Relaxed surfaces of HfV2N3 (Immm)

Miller indices refer to the conventional cell with roughly a = 3.0 Å, b = 9.1 Å, c = 4.3 Å. A slab's termination, or an adsorbate's site, needn't be the most stable one. Unless it was free, the lattice is the bulk crystal's, which may come from another functional.

A (130) slab (5 Hf, 15 N and 10 V atoms), relaxed in r2SCAN with the first 6 atoms held:
30
Lattice="4.4062 0 0 -2.2031 6.4337 0 0 0 23.6312" pbc="T T F"
Hf 0 0 11.816
N 2.203 0 11.816
N 0 2.171 11.842
V 2.203 2.153 11.824
V 0 4.281 11.807
N 2.203 4.263 11.789
N 2.203 4.346 7.448
N 2.203 0.085 7.509
N 0 2.157 7.514
Hf 0 4.379 7.514
V 0 0.073 7.685
V 2.203 2.106 7.68
V 2.203 0.084 9.639
N 0 4.387 9.584
V 2.203 4.375 9.636
N 0 0.029 9.656
Hf 0 2.223 9.698
N 2.203 2.21 9.683
N 0 4.223 13.948
Hf 2.203 4.211 13.933
N 2.203 2.046 14.047
V 0 2.058 13.995
V 0 6.35 13.992
N 2.203 6.404 13.975
V 2.203 6.36 15.946
V 0 4.328 15.951
Hf 2.203 2.055 16.117
N 2.203 4.277 16.117
N 0 6.349 16.122
N 0 2.088 16.183

A (001) slab (5 Hf, 15 N and 10 V atoms), relaxed in r2SCAN with the first 6 atoms held:
30
Lattice="3.0454 0 0 0 9.0611 0 0 0 23.8125" pbc="T T F"
Hf 0 0 11.906
N 1.523 1.548 11.906
V 0 3.009 11.906
N 1.523 4.531 11.906
V 0 6.052 11.906
N 1.523 7.513 11.906
N 1.523 1.548 7.477
N 1.523 4.532 7.5
N 1.523 7.515 7.477
Hf 0 0.001 7.615
V 0 3.063 7.614
V 0 6 7.614
N 0 0 9.689
V 1.523 1.549 9.684
N 0 2.979 9.717
Hf 1.523 4.531 9.708
N 0 6.083 9.717
V 1.523 7.513 9.684
N 0 0 14.123
V 1.523 1.549 14.128
N 0 2.979 14.095
Hf 1.523 4.531 14.104
N 0 6.083 14.095
V 1.523 7.513 14.129
Hf 0 0.001 16.198
V 0 3.063 16.198
V 0 6 16.198
N 1.523 1.548 16.336
N 1.523 4.532 16.313
N 1.523 7.515 16.336

A (010) slab (6 Hf, 18 N and 12 V atoms), relaxed in r2SCAN with the first 16 atoms held:
36
Lattice="4.4062 0 0 0 6.0907 0 0 0 28.5916" pbc="T T F"
N 0 1.523 12.031
Hf 2.203 1.523 12.031
N 0 4.568 12.031
Hf 2.203 4.568 12.031
V 0 0 13.552
N 2.203 0 13.578
V 0 3.045 13.552
N 2.203 3.045 13.578
N 0 1.523 15.013
V 2.203 1.523 15.04
N 0 4.568 15.013
V 2.203 4.568 15.04
Hf 0 0 16.561
N 2.203 0 16.561
Hf 0 3.045 16.561
N 2.203 3.045 16.561
N 2.203 6.052 7.535
Hf 0 6.054 7.681
N 0 1.46 9
V 2.203 1.393 9.091
N 0 4.605 9.051
V 2.203 4.664 9.11
V 0 2.98 10.335
N 2.203 3.036 10.416
N 2.203 6.085 10.491
V 0 0.017 10.587
V 2.203 4.551 18.004
N 0 4.574 18.101
N 0 1.532 18.175
V 2.203 1.592 18.256
V 0 3.176 19.501
V 0 5.995 19.481
N 2.203 6.054 19.539
N 2.203 3.109 19.594
Hf 2.203 4.607 20.911
N 0 4.609 21.057

A (011) slab (6 Hf, 18 N and 12 V atoms), relaxed in r2SCAN with the first 14 atoms held:
36
Lattice="5.2629 0 0 -1.7622 5.8302 0 0 0 26.8877" pbc="T T F"
N 0.922 0.279 11.463
N 0.041 3.194 11.463
V 4.435 1.34 12.128
V 3.554 4.256 12.128
N 2.736 2.418 12.767
N 1.855 5.333 12.767
Hf 1.845 0.558 13.444
Hf 0.963 3.473 13.444
N 0.072 1.612 14.121
N -0.809 4.527 14.121
V 3.636 2.69 14.76
V 2.755 5.605 14.76
N 2.767 0.836 15.425
N 1.886 3.751 15.425
N 2.315 5.48 7.757
V 2.689 0.605 8.506
V 1.7 3.875 8.527
N 1.023 1.911 8.785
N -0.002 4.756 8.852
Hf 0.11 0.056 9.417
Hf -0.737 2.938 9.559
N 3.551 1.073 10.18
N 2.679 3.982 10.181
V 1.826 2.128 10.826
V 0.925 5.061 10.766
V 0.982 1.903 16.062
V 0.121 4.799 16.122
N 0.129 0.049 16.707
N -0.743 2.957 16.708
Hf 3.544 1.092 17.329
Hf 2.698 3.974 17.471
N 1.047 5.104 18.036
N 1.785 2.119 18.103
V 1.108 0.157 18.36
V 0.119 3.425 18.382
N -1.269 4.38 19.13
